Relaxed point defects in Si2ON2 (Cmc21)

Each is one defect in a periodic cell, named by the atoms that it adds and removes. Nearby atoms may have rearranged, and its site needn't be the most stable one. Unless it was free, the lattice is the bulk crystal's, which may come from another functional.

One interstitial Al atom (AlN32O16Si32, atomic moments summing to 0.4 μB), loosely relaxed in r2SCAN:
81
Lattice="8.8849 -5.5014 0 -8.8849 -5.5014 0 0 -5.5014 -9.7122" pbc="T T T"
Si -1.586 -10.196 -9.706
O -0.011 -15.346 -9.456
O -4.464 -12.586 -9.485
O 4.439 -12.592 -9.488
O -0.011 -9.867 -9.473
N -2.584 -14.487 -9.021
N 2.559 -14.489 -9.026
N -6.97 -11.717 -8.972
N -1.949 -11.717 -8.957
N 1.93 -11.715 -8.972
N 6.939 -11.714 -8.965
N -2.519 -8.955 -8.958
N 2.497 -8.956 -8.966
Al -0.005 -14.031 -7.8
Si -1.612 -11.859 -7.258
Si 1.569 -11.885 -7.277
Si -6.055 -9.063 -7.305
Si -2.92 -9.101 -7.285
Si 2.888 -9.107 -7.29
Si 6.032 -9.063 -7.299
Si -1.6 -6.358 -7.281
Si 1.564 -6.359 -7.289
O -4.486 -9.427 -7.067
O 4.458 -9.412 -7.064
O -0.018 -6.661 -7.045
O -0.023 -11.867 -6.794
N -2.622 -13.043 -6.506
N 2.608 -13.043 -6.51
N 1.998 -10.351 -6.541
N -6.953 -10.339 -6.542
N -2.034 -10.338 -6.525
N 6.906 -10.349 -6.527
N -2.532 -7.587 -6.528
N 2.494 -7.589 -6.536
Si -1.588 -10.202 -4.879
Si 1.561 -10.208 -4.891
Si 2.828 -7.445 -4.854
Si -1.589 -4.681 -4.856
Si 1.559 -4.679 -4.862
Si -5.97 -7.432 -4.837
Si -2.856 -7.442 -4.844
Si 5.946 -7.431 -4.833
O -0.012 -9.884 -4.641
O -0.014 -4.311 -4.649
O -4.411 -7.112 -4.511
O 4.384 -7.114 -4.524
N -1.977 -11.704 -4.107
N 1.947 -11.709 -4.114
N -6.381 -8.955 -4.11
N -2.483 -8.951 -4.102
N 2.46 -8.957 -4.113
N 6.359 -8.952 -4.103
N -1.914 -6.199 -4.106
N 1.888 -6.2 -4.116
Si 2.851 -9.102 -2.453
Si -7.326 -6.364 -2.456
Si -2.876 -9.099 -2.443
Si 7.3 -6.364 -2.45
Si -1.578 -6.345 -2.427
Si 1.554 -6.344 -2.435
Si -2.891 -3.606 -2.43
Si 2.866 -3.605 -2.435
O -0.013 -12.19 -2.206
O -4.446 -9.432 -2.19
O 4.42 -9.433 -2.193
O -0.012 -6.673 -2.149
N -1.946 -10.35 -1.696
N 1.919 -10.35 -1.703
N -6.4 -7.595 -1.686
N -2.51 -7.588 -1.688
N 2.487 -7.589 -1.699
N 6.376 -7.597 -1.68
N -1.964 -4.841 -1.67
N 1.936 -4.84 -1.679
Si -2.899 -7.437 -0.022
Si 2.874 -7.438 -0.032
Si -7.277 -4.72 -0.04
Si 1.564 -4.695 0
Si 7.253 -4.718 -0.033
Si -2.881 -1.952 -0.009
Si 2.856 -1.952 -0.014

One interstitial Al atom (AlN32O16Si32, charge +2, atomic moments summing to 0.5 μB), loosely relaxed in r2SCAN:
81
Lattice="8.8849 -5.5014 0 -8.8849 -5.5014 0 0 -5.5014 -9.7122" pbc="T T T"
O -4.42 -12.624 -9.46
O 4.393 -12.626 -9.458
O -0.013 -9.804 -9.496
O -0.014 -15.445 -9.2
N -2.463 -14.429 -8.965
N 2.435 -14.429 -8.965
N -6.908 -11.715 -8.976
N -1.925 -11.68 -8.97
N 1.9 -11.681 -8.971
N 6.88 -11.714 -8.975
N -2.54 -8.949 -8.967
N 2.515 -8.949 -8.967
Al -0.013 -14.826 -7.285
Si -1.593 -11.791 -7.292
Si 1.567 -11.791 -7.292
Si -2.913 -9.097 -7.297
Si 2.886 -9.097 -7.296
Si -6.01 -9.048 -7.313
Si 5.983 -9.047 -7.313
Si -1.601 -6.411 -7.327
Si 1.573 -6.411 -7.327
O -0.014 -6.699 -7.105
O -0.013 -12.061 -6.986
O -4.488 -9.465 -7.031
O 4.46 -9.464 -7.029
N -7.14 -10.263 -6.62
N 7.112 -10.263 -6.62
N -2.498 -13.068 -6.542
N 2.472 -13.068 -6.542
N -1.987 -10.309 -6.526
N 1.96 -10.31 -6.526
N -2.558 -7.569 -6.54
N 2.53 -7.569 -6.541
Si -1.582 -10.176 -4.859
Si 1.555 -10.176 -4.86
Si -6.026 -7.413 -4.86
Si -2.894 -7.438 -4.854
Si 2.867 -7.438 -4.854
Si 5.999 -7.413 -4.86
Si -1.596 -4.674 -4.836
Si 1.569 -4.674 -4.836
O -0.013 -4.29 -4.686
O -0.013 -9.842 -4.632
O -4.457 -7.088 -4.614
O 4.43 -7.089 -4.614
N -1.944 -11.693 -4.107
N 1.917 -11.693 -4.107
N -6.369 -8.949 -4.128
N -2.506 -8.936 -4.105
N 2.479 -8.936 -4.105
N 6.342 -8.949 -4.128
N -1.948 -6.186 -4.134
N 1.922 -6.186 -4.134
Si -2.859 -9.087 -2.434
Si 2.832 -9.087 -2.434
Si -7.337 -6.36 -2.438
Si 7.309 -6.36 -2.437
Si -1.584 -6.327 -2.444
Si 1.558 -6.327 -2.444
Si -2.921 -3.595 -2.441
Si 2.893 -3.595 -2.441
O -0.014 -12.217 -2.169
O -4.425 -9.436 -2.176
O 4.397 -9.437 -2.177
O -0.014 -6.641 -2.213
N -1.892 -10.321 -1.68
N 1.864 -10.321 -1.68
N -6.365 -7.577 -1.697
N -2.495 -7.574 -1.689
N 2.468 -7.574 -1.689
N 6.336 -7.577 -1.697
N -1.967 -4.82 -1.695
N 1.94 -4.82 -1.695
Si -2.85 -7.408 -0.023
Si 2.823 -7.408 -0.023
Si -7.287 -4.721 -0.01
Si -1.579 -4.661 -0.022
Si 1.553 -4.661 -0.022
Si 7.259 -4.721 -0.01
Si -2.931 -1.955 -0.028
Si 2.905 -1.954 -0.029

One interstitial C atom (CN32O16Si32, charge +2), loosely relaxed in r2SCAN:
81
Lattice="8.8849 -5.5014 0 -8.8849 -5.5014 0 0 -5.5014 -9.7122" pbc="T T T"
C -0.034 -14.732 -9.687
Si -1.568 -10.235 -9.707
Si 1.566 -10.235 -9.707
O -4.494 -12.605 -9.484
O 4.495 -12.6 -9.491
O -0.001 -9.931 -9.439
N -6.941 -11.739 -8.942
N -1.975 -11.732 -8.94
N 1.976 -11.73 -8.936
N 6.948 -11.74 -8.946
N -6.257 -8.956 -8.928
N -2.491 -8.996 -8.941
N 2.486 -8.996 -8.939
N 6.258 -8.959 -8.932
Si -1.57 -11.867 -7.269
Si 1.569 -11.866 -7.266
Si -2.841 -9.121 -7.259
Si 2.842 -9.12 -7.259
Si -1.572 -6.353 -7.251
Si -5.964 -9.098 -7.21
Si 5.966 -9.101 -7.213
Si 1.574 -6.353 -7.247
O -0.001 -12.239 -7.068
O 0.001 -6.675 -7.059
O -4.409 -9.459 -6.986
O 4.409 -9.461 -6.99
N -2.515 -13.092 -6.516
N 2.514 -13.09 -6.512
N -1.901 -10.351 -6.518
N -6.945 -10.333 -6.535
N 1.901 -10.349 -6.517
N 6.947 -10.334 -6.536
N -2.499 -7.593 -6.531
N 2.502 -7.593 -6.529
Si -2.884 -7.437 -4.862
Si 2.885 -7.434 -4.86
Si -1.568 -4.694 -4.853
Si 1.568 -4.693 -4.853
Si -1.559 -10.192 -4.844
Si 1.558 -10.191 -4.843
Si -6.017 -7.439 -4.836
Si 6.017 -7.442 -4.839
O -4.449 -7.115 -4.59
O 4.45 -7.115 -4.589
O 0 -4.375 -4.614
O -0.001 -9.85 -4.547
N -1.93 -11.706 -4.091
N 1.932 -11.703 -4.087
N -6.399 -8.954 -4.1
N -2.509 -8.952 -4.113
N 2.506 -8.95 -4.113
N 6.397 -8.955 -4.1
N -1.959 -6.201 -4.112
N 1.959 -6.199 -4.109
Si -2.923 -9.067 -2.469
Si 2.922 -9.062 -2.47
Si -7.315 -6.367 -2.43
Si -1.572 -6.358 -2.449
Si 1.57 -6.357 -2.447
Si 7.314 -6.367 -2.433
Si -2.837 -3.619 -2.433
Si 2.837 -3.619 -2.433
O -0.001 -6.687 -2.253
O -4.471 -9.41 -2.165
O 4.469 -9.408 -2.164
O 0 -12.064 -2.121
N -2.038 -10.351 -1.674
N 2.038 -10.348 -1.672
N -6.434 -7.619 -1.663
N -2.503 -7.599 -1.667
N 2.501 -7.597 -1.665
N 6.436 -7.62 -1.665
N -1.938 -4.866 -1.666
N 1.936 -4.864 -1.666
O 0.01 -8.103 -0.14
Si -2.927 -7.41 -0.013
Si 2.927 -7.406 -0.011
Si -6.85 -4.783 -0.013
Si 6.886 -4.777 -0.014
Si -2.839 -2.02 -0.005
Si 2.84 -2.024 -0.004

One interstitial C atom (CN32O16Si32, charge +4), loosely relaxed in r2SCAN:
81
Lattice="8.8849 -5.5014 0 -8.8849 -5.5014 0 0 -5.5014 -9.7122" pbc="T T T"
Si -7.224 -10.084 -9.685
Si -1.639 -10.121 -9.71
O 0.038 -15.26 -9.56
O -0.019 -9.771 -9.51
O 4.474 -12.474 -9.427
C 4.43 -8.432 -9.111
N 1.876 -11.737 -8.982
N -2.571 -8.94 -8.951
N -1.78 -6.274 -9.035
N 2.586 -14.406 -8.921
N -1.91 -11.661 -8.929
N -6.967 -11.631 -8.906
N 3.158 -8.768 -8.836
N 5.697 -8.775 -8.847
Si 1.532 -11.838 -7.269
Si -2.884 -9.051 -7.253
Si -1.508 -6.348 -7.31
Si -1.587 -11.821 -7.222
Si -5.986 -9.038 -7.226
Si 1.599 -6.307 -7.199
Si 2.938 -9.125 -7.078
Si 5.956 -9.14 -7.104
O -0.027 -12.194 -7.036
O -4.435 -9.394 -6.96
O 0.045 -6.695 -7.008
O 4.447 -9.561 -6.684
N 7.044 -10.316 -6.57
N -2.532 -13.081 -6.531
N 2.51 -13.018 -6.507
N -6.934 -10.285 -6.512
N -1.937 -10.298 -6.53
N 1.848 -10.299 -6.536
N 2.554 -7.562 -6.51
N -2.505 -7.525 -6.541
Si -1.606 -10.137 -4.857
Si 6.011 -7.461 -4.856
Si -2.887 -7.382 -4.856
Si -1.491 -4.683 -4.865
Si 1.489 -10.153 -4.833
Si -6.015 -7.369 -4.826
Si 2.903 -7.438 -4.835
Si 1.608 -4.638 -4.842
O -4.449 -6.977 -4.568
O -0.055 -9.781 -4.538
O 4.462 -7.121 -4.533
O 0.049 -4.314 -4.547
N -1.908 -11.714 -4.164
N 1.805 -11.693 -4.061
N 2.488 -8.952 -4.104
N 6.409 -8.975 -4.13
N -6.336 -8.909 -4.093
N -2.587 -8.932 -4.116
N -1.829 -6.212 -4.1
N 1.954 -6.192 -4.138
Si 2.92 -9.127 -2.451
Si 1.728 -6.375 -2.49
Si 7.1 -6.355 -2.511
Si -2.88 -3.65 -2.472
Si -2.888 -9.047 -2.441
Si -7.444 -6.257 -2.394
Si -1.434 -6.3 -2.439
Si 2.846 -3.533 -2.429
O -4.425 -4.033 -2.222
O -4.465 -9.082 -2.071
O 0.154 -6.44 -1.932
O -0.187 -11.801 -1.805
N -2.136 -10.38 -1.698
N -2.227 -7.634 -1.672
N 2.591 -7.608 -1.681
N 6.333 -7.634 -1.703
N 2.083 -4.871 -1.696
N -1.945 -4.85 -1.662
N 1.999 -10.333 -1.631
N -6.716 -7.631 -1.64
Si 7.831 -5.247 -0.452
Si 1.19 -5.147 -0.323
Si -2.633 -7.357 -0.093
O -4.456 -7.261 -0.114
Si 2.625 -1.831 -0.072
Si 2.945 -7.419 0.001
Si -2.886 -1.934 -0.012

One interstitial C atom (CN32O16Si32), loosely relaxed in r2SCAN:
81
Lattice="8.8849 -5.5014 0 -8.8849 -5.5014 0 0 -5.5014 -9.7122" pbc="T T T"
O 0.04 -15.338 -9.501
O -4.439 -12.664 -9.466
O 4.448 -12.547 -9.526
O -0.032 -9.835 -9.499
N -2.405 -14.383 -8.974
N 2.514 -14.381 -8.969
N -6.885 -11.627 -8.969
N -1.99 -11.627 -8.969
N 1.926 -11.645 -8.977
N 6.967 -11.644 -8.975
N -2.506 -8.881 -8.966
N 2.408 -8.883 -8.975
Si -1.589 -11.773 -7.306
Si 1.531 -11.802 -7.304
Si -6.014 -9.016 -7.292
Si -2.861 -9.016 -7.289
Si 2.714 -9.047 -7.292
Si 6.179 -9.044 -7.289
Si -1.522 -6.297 -7.302
Si 1.599 -6.273 -7.306
O 4.452 -11.001 -7.153
O -0.037 -12.178 -7.099
C 4.451 -9.755 -7.132
O 0.045 -6.674 -7.098
O -4.438 -9.319 -7.029
N -2.503 -13.016 -6.543
N 2.455 -13.03 -6.531
N -6.931 -10.273 -6.54
N -1.942 -10.271 -6.538
N 1.758 -10.264 -6.545
N 7.137 -10.26 -6.543
N -2.443 -7.528 -6.53
N 2.505 -7.52 -6.543
Si -1.6 -10.127 -4.857
Si 1.513 -10.142 -4.853
Si -6.01 -7.371 -4.876
Si -2.867 -7.369 -4.875
Si 2.87 -7.398 -4.871
Si 6.023 -7.393 -4.869
Si -1.503 -4.638 -4.851
Si 1.611 -4.63 -4.859
O 4.446 -7.101 -4.633
O -4.438 -7.024 -4.646
O -0.041 -9.8 -4.541
O 0.053 -4.298 -4.542
N -1.958 -11.645 -4.114
N 1.93 -11.648 -4.117
N -6.341 -8.892 -4.118
N -2.53 -8.887 -4.113
N 2.484 -8.909 -4.131
N 6.414 -8.902 -4.129
N -1.927 -6.141 -4.115
N 1.964 -6.149 -4.117
Si 2.874 -9.039 -2.456
Si -2.86 -3.536 -2.455
Si -2.873 -9.04 -2.437
Si -7.305 -6.291 -2.441
Si -1.571 -6.291 -2.441
Si 1.574 -6.295 -2.448
Si 7.319 -6.291 -2.445
Si 2.88 -3.54 -2.439
O 0.007 -12.109 -2.192
O -4.439 -9.376 -2.162
O 4.45 -9.349 -2.229
O 0.002 -6.616 -2.197
N -1.935 -10.281 -1.694
N 1.972 -10.286 -1.693
N -6.381 -7.532 -1.689
N -2.496 -7.53 -1.687
N 2.496 -7.535 -1.694
N 6.403 -7.535 -1.691
N -1.959 -4.783 -1.691
N 1.94 -4.782 -1.698
Si -2.858 -7.399 -0.013
Si 2.874 -7.37 -0.02
Si -7.27 -4.629 -0.021
Si -1.606 -4.629 -0.019
Si 1.538 -4.646 -0.034
Si 7.354 -4.644 -0.03
Si -2.865 -1.869 -0.018
Si 2.865 -1.898 -0.014

One interstitial C atom (CN32O16Si32, charge -2), loosely relaxed in r2SCAN:
81
Lattice="8.8849 -5.5014 0 -8.8849 -5.5014 0 0 -5.5014 -9.7122" pbc="T T T"
Si -7.346 -10.1 -9.676
Si 7.361 -10.089 -9.67
O -4.457 -12.527 -9.537
O 4.456 -12.522 -9.542
O 0.001 -9.87 -9.494
C 0.011 -14.913 -9.149
N -6.961 -11.72 -9.007
N -1.938 -11.719 -8.976
N 1.931 -11.731 -8.986
N 6.962 -11.709 -9.004
N -6.143 -9 -9.008
N -2.525 -8.959 -8.979
N 2.529 -8.971 -8.984
N 6.159 -8.989 -9.001
O 0.022 -13.852 -8.191
Si 1.5 -11.954 -7.327
Si -1.528 -11.922 -7.311
Si -5.994 -9.106 -7.314
Si -2.871 -9.106 -7.291
Si 2.866 -9.123 -7.295
Si 5.991 -9.1 -7.31
Si -1.556 -6.327 -7.339
Si 1.556 -6.337 -7.343
O -4.431 -9.397 -6.963
O 4.429 -9.404 -6.966
O -0.001 -6.68 -7.016
O -0.011 -11.925 -6.759
N -6.892 -10.368 -6.552
N -1.99 -10.371 -6.562
N 1.981 -10.39 -6.575
N -2.472 -7.587 -6.561
N 2.468 -7.6 -6.564
N -2.506 -13.105 -6.541
N 2.494 -13.116 -6.543
N 6.896 -10.357 -6.548
Si -1.573 -10.214 -4.908
Si 1.57 -10.225 -4.919
Si -6.017 -7.455 -4.883
Si -2.858 -7.456 -4.891
Si 2.854 -7.467 -4.895
Si 6.013 -7.45 -4.878
Si -1.578 -4.702 -4.894
Si 1.583 -4.71 -4.898
O 0 -9.879 -4.652
O 0.003 -4.401 -4.66
O -4.437 -7.145 -4.641
O 4.432 -7.149 -4.638
N -1.961 -11.705 -4.116
N 1.954 -11.715 -4.121
N -6.398 -8.965 -4.122
N -2.475 -8.959 -4.126
N 2.478 -8.972 -4.134
N 6.405 -8.957 -4.118
N -1.956 -6.205 -4.118
N 1.952 -6.215 -4.122
Si 2.85 -9.128 -2.454
Si 2.87 -3.61 -2.453
Si -2.847 -9.12 -2.447
Si -1.58 -6.359 -2.444
Si 1.581 -6.365 -2.447
Si -7.307 -6.347 -2.441
Si 7.309 -6.339 -2.437
Si -2.867 -3.604 -2.449
O 0 -12.193 -2.23
O -4.437 -9.431 -2.238
O 4.441 -9.431 -2.242
O -0.001 -6.658 -2.227
N -1.942 -10.352 -1.676
N 1.951 -10.362 -1.682
N -6.396 -7.611 -1.699
N -2.507 -7.598 -1.698
N 2.508 -7.606 -1.704
N 6.397 -7.604 -1.697
N 1.956 -4.856 -1.69
N -1.954 -4.849 -1.684
Si -2.895 -7.453 -0.017
Si 2.897 -7.46 -0.023
Si -1.582 -4.704 -0.006
Si 1.583 -4.713 -0.011
Si -2.866 -1.923 -0.024
Si 2.867 -1.934 -0.026

One interstitial C atom (CN32O16Si32, charge -4), loosely relaxed in r2SCAN:
81
Lattice="8.8849 -5.5014 0 -8.8849 -5.5014 0 0 -5.5014 -9.7122" pbc="T T T"
Si -2.778 -12.99 -9.688
Si 2.782 -12.988 -9.687
Si -1.59 -10.167 -9.694
Si 1.591 -10.166 -9.694
Si -2.924 -7.402 -9.684
Si 2.926 -7.401 -9.685
Si -1.234 -15.615 -9.589
Si 1.237 -15.614 -9.587
O -4.355 -12.698 -9.521
O 4.358 -12.696 -9.51
O 0.001 -9.835 -9.513
N -6.75 -11.658 -8.953
N 6.759 -11.662 -8.955
N -2.511 -8.942 -8.951
N 2.511 -8.94 -8.95
N -2.407 -14.437 -8.906
N 2.408 -14.435 -8.905
N -1.915 -11.685 -8.937
N 1.917 -11.683 -8.937
C 0.003 -5.093 -8.336
Si -1.277 -6.161 -7.427
Si 1.286 -6.161 -7.425
Si -1.582 -11.83 -7.258
Si 1.582 -11.829 -7.258
Si -6.036 -9.11 -7.274
Si 6.038 -9.112 -7.274
Si -2.858 -9.012 -7.263
Si 2.86 -9.012 -7.263
O -4.438 -9.369 -7.054
O 4.44 -9.374 -7.055
O 0 -12.126 -6.988
O 0.003 -6.943 -6.624
N -2.496 -13.073 -6.501
N 2.494 -13.073 -6.5
N -1.965 -10.319 -6.513
N 1.964 -10.318 -6.514
N -2.474 -7.533 -6.545
N 2.479 -7.532 -6.545
N -6.855 -10.349 -6.443
N 6.859 -10.349 -6.445
Si -2.832 -7.428 -4.901
Si 2.834 -7.428 -4.899
Si -1.584 -10.19 -4.839
Si 1.585 -10.189 -4.839
Si -6.003 -7.44 -4.834
Si 6.006 -7.442 -4.833
Si -1.584 -4.703 -4.84
Si 1.589 -4.702 -4.838
O 0.001 -9.921 -4.608
O -4.425 -7.141 -4.596
O 4.428 -7.145 -4.592
O 0.002 -4.384 -4.581
N -1.968 -11.697 -4.077
N 1.97 -11.697 -4.077
N -6.399 -8.939 -4.066
N -2.466 -8.934 -4.083
N 2.466 -8.933 -4.083
N 6.404 -8.941 -4.066
N -1.968 -6.19 -4.057
N 1.973 -6.189 -4.056
Si -2.798 -9.124 -2.388
Si 2.801 -9.124 -2.388
Si -7.297 -6.33 -2.378
Si -1.584 -6.334 -2.407
Si 1.589 -6.333 -2.406
Si 7.299 -6.332 -2.378
Si -2.899 -3.581 -2.407
Si 2.902 -3.579 -2.407
O 0.001 -12.22 -2.219
O -4.407 -9.391 -2.206
O 4.409 -9.396 -2.21
O 0.002 -6.534 -2.183
N -6.368 -7.595 -1.654
N -2.438 -7.6 -1.655
N 2.445 -7.598 -1.655
N 6.366 -7.595 -1.655
N -1.962 -10.376 -1.627
N 1.963 -10.375 -1.627
N -1.996 -4.835 -1.645
N 1.999 -4.834 -1.644
O 0.001 -9.134 -0.586

One interstitial C atom (CN32O16Si32, charge -3, atomic moments summing to 0.5 μB), loosely relaxed in r2SCAN:
81
Lattice="8.8849 -5.5014 0 -8.8849 -5.5014 0 0 -5.5014 -9.7122" pbc="T T T"
Si -2.816 -12.977 -9.683
Si 2.818 -12.978 -9.683
Si -1.584 -10.178 -9.695
Si 1.588 -10.179 -9.695
Si -2.895 -7.422 -9.701
Si 2.898 -7.423 -9.701
Si -1.288 -15.611 -9.612
Si 1.29 -15.61 -9.612
O -4.395 -12.664 -9.478
O 4.397 -12.666 -9.479
O 0.002 -9.853 -9.492
N -6.894 -11.711 -8.996
N 6.893 -11.709 -8.995
N 2.511 -8.95 -8.952
N -2.506 -8.949 -8.952
N -2.429 -14.44 -8.903
N 2.431 -14.44 -8.903
N -1.928 -11.691 -8.936
N 1.931 -11.692 -8.936
C 0.001 -5.016 -8.271
Si -1.332 -6.202 -7.377
Si 1.334 -6.201 -7.377
Si -1.58 -11.822 -7.259
Si 1.582 -11.822 -7.259
Si -6.025 -9.098 -7.261
Si 6.027 -9.098 -7.261
Si -2.852 -9.014 -7.265
Si 2.855 -9.015 -7.265
O 0.001 -12.124 -7.001
O -4.431 -9.36 -7.038
O 4.434 -9.36 -7.036
O 0.001 -6.999 -6.716
N -2.48 -7.515 -6.552
N 2.483 -7.515 -6.553
N -2.487 -13.069 -6.499
N 2.489 -13.069 -6.499
N -1.959 -10.31 -6.512
N 1.961 -10.311 -6.513
N -6.859 -10.345 -6.449
N 6.863 -10.344 -6.449
Si -2.842 -7.42 -4.894
Si 2.844 -7.42 -4.895
Si -1.58 -10.179 -4.838
Si 1.583 -10.179 -4.838
Si -6.009 -7.432 -4.832
Si 6.011 -7.432 -4.831
Si -1.586 -4.696 -4.833
Si 1.589 -4.696 -4.833
O 0.002 -9.901 -4.603
O -4.43 -7.13 -4.601
O 4.433 -7.131 -4.601
O 0.002 -4.382 -4.6
N -1.962 -11.687 -4.077
N 1.965 -11.688 -4.077
N -6.403 -8.935 -4.071
N -2.474 -8.926 -4.086
N 2.477 -8.926 -4.086
N 6.407 -8.935 -4.071
N -1.963 -6.189 -4.061
N 1.966 -6.19 -4.061
Si -2.826 -9.117 -2.394
Si 2.828 -9.118 -2.394
Si -7.293 -6.321 -2.382
Si -1.583 -6.344 -2.404
Si 1.585 -6.344 -2.405
Si 7.296 -6.321 -2.382
Si -2.882 -3.586 -2.412
Si 2.885 -3.587 -2.412
O 0.001 -12.176 -2.196
O -4.427 -9.399 -2.208
O 4.429 -9.399 -2.209
O 0.001 -6.581 -2.179
N -6.376 -7.598 -1.664
N 6.379 -7.598 -1.664
N -1.997 -10.373 -1.621
N 1.999 -10.373 -1.622
N -2.469 -7.595 -1.649
N 2.47 -7.595 -1.649
N -1.977 -4.838 -1.648
N 1.98 -4.839 -1.649
O 0.001 -9.216 -0.596

One interstitial C atom (CN32O16Si32, charge -1, atomic moments summing to 0.6 μB), loosely relaxed in r2SCAN:
81
Lattice="8.8849 -5.5014 0 -8.8849 -5.5014 0 0 -5.5014 -9.7122" pbc="T T T"
Si -7.264 -10.157 -9.708
Si 7.264 -10.156 -9.706
O -4.459 -12.535 -9.532
O 4.459 -12.534 -9.533
O 0 -9.866 -9.482
C 0.001 -15.032 -9.23
N -6.941 -11.724 -8.987
N -1.942 -11.72 -8.97
N 1.941 -11.721 -8.97
N 6.94 -11.723 -8.988
N -6.17 -8.996 -9.005
N -2.527 -8.967 -8.972
N 2.527 -8.968 -8.973
N 6.171 -8.994 -9.003
O 0.003 -14.039 -8.356
Si -1.556 -11.866 -7.299
Si 1.557 -11.867 -7.299
Si -5.996 -9.094 -7.307
Si -2.876 -9.099 -7.287
Si 2.876 -9.099 -7.288
Si 5.996 -9.094 -7.306
Si -1.568 -6.338 -7.322
Si 1.567 -6.339 -7.322
O -4.434 -9.4 -6.964
O 4.434 -9.399 -6.964
O -0.001 -6.666 -7.042
O 0 -12.003 -6.914
N -6.908 -10.35 -6.554
N 6.909 -10.35 -6.552
N -2.48 -7.587 -6.551
N 2.48 -7.587 -6.55
N -2.49 -13.095 -6.544
N 2.49 -13.096 -6.544
N 1.976 -10.35 -6.547
N -1.975 -10.35 -6.546
Si -1.574 -10.2 -4.885
Si 1.574 -10.201 -4.886
Si -2.866 -7.45 -4.883
Si -6.02 -7.449 -4.877
Si 2.866 -7.45 -4.882
Si 6.021 -7.448 -4.878
Si -1.577 -4.701 -4.891
Si 1.578 -4.701 -4.892
O 0.001 -4.394 -4.655
O 0 -9.87 -4.641
O -4.442 -7.134 -4.635
O 4.443 -7.134 -4.635
N -1.948 -11.705 -4.12
N 1.948 -11.706 -4.119
N -6.403 -8.957 -4.121
N -2.489 -8.954 -4.118
N 2.489 -8.955 -4.12
N 6.404 -8.956 -4.121
N -1.956 -6.204 -4.118
N 1.956 -6.204 -4.117
Si -2.855 -3.607 -2.45
Si 2.855 -3.607 -2.451
Si -2.873 -9.109 -2.448
Si 2.874 -9.109 -2.449
Si -1.577 -6.36 -2.445
Si 1.577 -6.361 -2.444
Si -7.307 -6.348 -2.443
Si 7.307 -6.347 -2.443
O 0 -12.158 -2.209
O -4.454 -9.417 -2.227
O 4.454 -9.417 -2.227
O 0 -6.673 -2.221
N -1.985 -10.362 -1.69
N 1.986 -10.363 -1.691
N -6.407 -7.61 -1.691
N -2.5 -7.6 -1.689
N 2.5 -7.601 -1.688
N 6.407 -7.609 -1.692
N -1.946 -4.853 -1.683
N 1.946 -4.853 -1.684
Si -2.898 -7.451 -0.014
Si 2.898 -7.451 -0.013
Si -1.578 -4.705 -0.006
Si 1.579 -4.706 -0.007
Si -2.87 -1.944 -0.024
Si 2.869 -1.945 -0.023

One interstitial C atom (CN32O16Si32, charge +1, atomic moments summing to 0.7 μB), loosely relaxed in r2SCAN:
81
Lattice="8.8849 -5.5014 0 -8.8849 -5.5014 0 0 -5.5014 -9.7122" pbc="T T T"
C 0 -14.925 -9.656
Si -1.572 -10.224 -9.704
Si 1.572 -10.225 -9.703
O -4.496 -12.575 -9.492
O 4.495 -12.573 -9.497
O 0 -9.922 -9.438
N -6.967 -11.723 -8.949
N -1.982 -11.72 -8.941
N 1.982 -11.721 -8.941
N 6.967 -11.722 -8.948
N -6.227 -8.962 -8.94
N -2.49 -8.974 -8.945
N 2.49 -8.975 -8.945
N 6.229 -8.961 -8.941
Si -1.572 -11.866 -7.277
Si 1.572 -11.867 -7.277
Si -2.838 -9.113 -7.265
Si 2.838 -9.114 -7.265
Si -1.573 -6.347 -7.259
Si 1.573 -6.347 -7.26
Si -5.954 -9.099 -7.24
Si 5.954 -9.098 -7.241
O -0.001 -12.231 -7.07
O -4.399 -9.448 -6.963
O 4.4 -9.449 -6.964
O 0 -6.656 -7.025
N -2.515 -13.092 -6.521
N 2.515 -13.093 -6.521
N -6.932 -10.331 -6.537
N -1.9 -10.347 -6.523
N 1.9 -10.348 -6.522
N 6.933 -10.329 -6.537
N -2.496 -7.589 -6.527
N 2.496 -7.589 -6.527
Si -2.879 -7.44 -4.856
Si 2.879 -7.441 -4.857
Si -1.572 -4.695 -4.858
Si 1.573 -4.695 -4.857
Si -1.562 -10.194 -4.846
Si 1.563 -10.195 -4.846
Si -6.017 -7.444 -4.846
Si 6.017 -7.443 -4.846
O 0.001 -9.859 -4.557
O -4.447 -7.121 -4.594
O 4.447 -7.121 -4.594
O 0.001 -4.381 -4.625
N -1.937 -11.707 -4.097
N 1.937 -11.708 -4.096
N -6.401 -8.953 -4.1
N -2.506 -8.955 -4.108
N 2.507 -8.956 -4.107
N 6.402 -8.953 -4.1
N -1.959 -6.2 -4.104
N 1.959 -6.201 -4.104
Si -2.914 -9.081 -2.452
Si 2.914 -9.082 -2.452
Si -7.308 -6.357 -2.431
Si -1.573 -6.362 -2.437
Si 1.572 -6.363 -2.437
Si 7.309 -6.356 -2.431
Si -2.836 -3.613 -2.43
Si 2.837 -3.614 -2.43
O -4.472 -9.412 -2.182
O 4.472 -9.41 -2.181
O -0.001 -6.695 -2.24
O 0 -12.081 -2.144
N -2.031 -10.357 -1.676
N 2.032 -10.358 -1.676
N -6.434 -7.615 -1.667
N -2.509 -7.598 -1.665
N 2.507 -7.599 -1.665
N 6.435 -7.615 -1.667
N -1.934 -4.859 -1.666
N 1.934 -4.861 -1.666
O 0.004 -8.257 -0.075
Si -2.928 -7.421 -0.002
Si 2.928 -7.422 -0.003
Si -7.05 -4.72 -0.002
Si 7.051 -4.719 -0.003
Si -2.837 -1.98 -0.004
Si 2.837 -1.981 -0.004
